Relaxed crystal structures

MgCo3Zn2 (P6/mmm), relaxed in r2SCAN:
{"group": "P6/mmm", "cell": {"a": 4.082, "c": 10.936}, "sites": [["Mg", "2e", 0, 0, 0.2467], ["Co", "1a", 0, 0, 0], ["Co", "1b", 0, 0, 0.5], ["Co", "4h", "1/3", "2/3", 0.1057], ["Zn", "4h", "1/3", "2/3", 0.3851]]}

MgCo3Zn2 (P6/mmm), relaxed in r2SCAN:
{"group": "P6/mmm", "cell": {"a": 4.824, "c": 4.135}, "sites": [["Mg", "1a", 0, 0, 0], ["Zn", "2c", "1/3", "2/3", 0], ["Co", "3g", 0.5, 0, 0.5]]}

MgCo3Zn2 (R3m), relaxed in r2SCAN:
{"group": "R3m", "cell": {"a": 4.766, "c": 12.099}, "sites": [["Zn", "3a", 0, 0, 0], ["Mg", "3a", 0, 0, 0.3764], ["Zn", "3a", 0, 0, 0.6145], ["Co", "9b", 0.5002, 0.4998, 0.5004]]}

MgCo3Zn2 (P4/mmm), relaxed in r2SCAN:
{"group": "P4/mmm", "cell": {"a": 2.889, "c": 9.528}, "sites": [["Co", "1a", 0, 0, 0], ["Co", "2h", 0.5, 0.5, 0.1376], ["Zn", "2g", 0, 0, 0.292], ["Mg", "1d", 0.5, 0.5, 0.5]]}

MgCo3Zn2 (P3m1), relaxed in r2SCAN:
{"group": "P3m1", "cell": {"a": 5.024, "c": 43.845}, "sites": [["Co", "1b", "1/3", "2/3", 0], ["Co", "3d", 0.8315, 0.1685, 0.0013], ["Co", "1a", 0, 0, 0.0464], ["Co", "3d", 0.4993, 0.5007, 0.0467], ["Co", "1c", "2/3", "1/3", 0.0925], ["Co", "3d", 0.1665, 0.8335, 0.0927], ["Co", "1b", "1/3", "2/3", 0.1386], ["Co", "3d", 0.8332, 0.1668, 0.1387], ["Co", "1a", 0, 0, 0.1847], ["Co", "3d", 0.4999, 0.5001, 0.1847], ["Co", "1c", "2/3", "1/3", 0.2307], ["Co", "3d", 0.1667, 0.8333, 0.2308], ["Co", "1b", "1/3", "2/3", 0.2768], ["Co", "3d", 0.8332, 0.1668, 0.2768], ["Co", "1a", 0, 0, 0.3228], ["Co", "3d", 0.4995, 0.5005, 0.323], ["Co", "1c", "2/3", "1/3", 0.3679], ["Co", "3d", 0.1647, 0.8353, 0.3683], ["Zn", "3d", 0.499, 0.501, 0.4158], ["Mg", "1a", 0, 0, 0.4486], ["Zn", "1c", "2/3", "1/3", 0.4638], ["Mg", "1b", "1/3", "2/3", 0.4756], ["Zn", "3d", 0.8358, 0.1642, 0.5121], ["Mg", "1b", "1/3", "2/3", 0.5481], ["Zn", "1c", "2/3", "1/3", 0.5607], ["Mg", "1a", 0, 0, 0.573], ["Zn", "3d", 0.4977, 0.5023, 0.6092], ["Mg", "1a", 0, 0, 0.6453], ["Zn", "1c", "2/3", "1/3", 0.6577], ["Mg", "1b", "1/3", "2/3", 0.67], ["Zn", "3d", 0.8356, 0.1644, 0.7061], ["Mg", "1b", "1/3", "2/3", 0.7422], ["Zn", "1c", "2/3", "1/3", 0.7546], ["Mg", "1a", 0, 0, 0.7668], ["Zn", "3d", 0.4977, 0.5023, 0.803], ["Mg", "1a", 0, 0, 0.8391], ["Zn", "1c", "2/3", "1/3", 0.8515], ["Mg", "1b", "1/3", "2/3", 0.8643], ["Zn", "3d", 0.8341, 0.1659, 0.8997], ["Mg", "1b", "1/3", "2/3", 0.938], ["Zn", "1c", "2/3", "1/3", 0.9531], ["Mg", "1a", 0, 0, 0.9531]]}

MgCo3Zn2 (P3m1), relaxed in r2SCAN:
{"group": "P3m1", "cell": {"a": 5.015, "c": 47.77}, "sites": [["Co", "1b", "1/3", "2/3", 0], ["Co", "3d", 0.8331, 0.1669, -0.0015], ["Co", "1a", 0, 0, 0.0405], ["Co", "3d", 0.5006, 0.4994, 0.0408], ["Co", "1c", "2/3", "1/3", 0.0831], ["Co", "3d", 0.1666, 0.8334, 0.083], ["Co", "1b", "1/3", "2/3", 0.1253], ["Co", "3d", 0.8334, 0.1666, 0.1253], ["Co", "1a", 0, 0, 0.1676], ["Co", "3d", 0.5001, 0.4999, 0.1676], ["Co", "1c", "2/3", "1/3", 0.21], ["Co", "3d", 0.1666, 0.8334, 0.2098], ["Co", "1b", "1/3", "2/3", 0.2519], ["Co", "3d", 0.8339, 0.1661, 0.2522], ["Co", "1a", 0, 0, 0.2952], ["Co", "3d", 0.4998, 0.5002, 0.2942], ["Co", "1c", "2/3", "1/3", 0.3354], ["Co", "3d", 0.17, 0.83, 0.3368], ["Co", "3d", 0.8373, 0.1627, 0.3772], ["Mg", "1b", "1/3", "2/3", 0.3992], ["Zn", "1c", "2/3", "1/3", 0.4191], ["Mg", "1a", 0, 0, 0.4281], ["Zn", "3d", 0.4978, 0.5022, 0.4636], ["Mg", "1a", 0, 0, 0.4965], ["Zn", "1c", "2/3", "1/3", 0.5087], ["Mg", "1b", "1/3", "2/3", 0.5198], ["Zn", "3d", 0.8355, 0.1645, 0.5533], ["Mg", "1b", "1/3", "2/3", 0.5865], ["Zn", "1c", "2/3", "1/3", 0.5979], ["Mg", "1a", 0, 0, 0.6092], ["Zn", "3d", 0.4978, 0.5022, 0.6425], ["Mg", "1a", 0, 0, 0.6756], ["Zn", "1c", "2/3", "1/3", 0.687], ["Mg", "1b", "1/3", "2/3", 0.6983], ["Zn", "3d", 0.8356, 0.1644, 0.7315], ["Mg", "1b", "1/3", "2/3", 0.7646], ["Zn", "1c", "2/3", "1/3", 0.776], ["Mg", "1a", 0, 0, 0.7874], ["Zn", "3d", 0.4977, 0.5023, 0.8205], ["Mg", "1a", 0, 0, 0.8538], ["Zn", "1c", "2/3", "1/3", 0.865], ["Mg", "1b", "1/3", "2/3", 0.8772], ["Zn", "3d", 0.8345, 0.1655, 0.9093], ["Mg", "1b", "1/3", "2/3", 0.9458], ["Zn", "1c", "2/3", "1/3", 0.9557], ["Zn", "1a", 0, 0, 0.9556]]}

MgCo3Zn2 (P-62m), relaxed in r2SCAN:
{"group": "P-62m", "cell": {"a": 4.546, "c": 4.263}, "sites": [["Mg", "1a", 0, 0, 0], ["Zn", "2c", "1/3", "2/3", 0], ["Co", "3g", 0.3589, 0, 0.5]]}

MgCo3Zn2 (P4/mmm), relaxed in r2SCAN:
{"group": "P4/mmm", "cell": {"a": 4.029, "c": 9.717}, "sites": [["Co", "1a", 0, 0, 0], ["Co", "1c", 0.5, 0.5, 0], ["Co", "4i", 0, 0.5, 0.1361], ["Mg", "2g", 0, 0, 0.3085], ["Zn", "2h", 0.5, 0.5, 0.3001], ["Zn", "2e", 0, 0.5, 0.5]]}

MgCo3Zn2 (C2/m), relaxed in r2SCAN:
{"group": "C2/m", "cell": {"a": 8.624, "b": 4.949, "c": 22.846, "beta": 98.53}, "sites": [["Mg", "4i", 0.1068, 0, 0.115], ["Mg", "4i", 0.1562, 0, 0.2413], ["Mg", "4i", 0.2302, 0, 0.9342], ["Co", "4i", 0.1003, 0, 0.5444], ["Co", "4i", 0.3022, 0, 0.637], ["Co", "4i", 0.4013, 0, 0.4564], ["Co", "8j", 0.0531, 0.2531, 0.6343], ["Co", "8j", 0.1195, 0.2475, 0.8229], ["Co", "8j", 0.1489, 0.2519, 0.4556], ["Zn", "4g", 0, 0.2456, 0], ["Zn", "4i", 0.1527, 0, 0.7285], ["Zn", "4i", 0.1944, 0, 0.3621], ["Zn", "4i", 0.3668, 0, 0.8222], ["Zn", "4i", 0.4193, 0, 0.0864], ["Zn", "4i", 0.4869, 0, 0.2717]]}
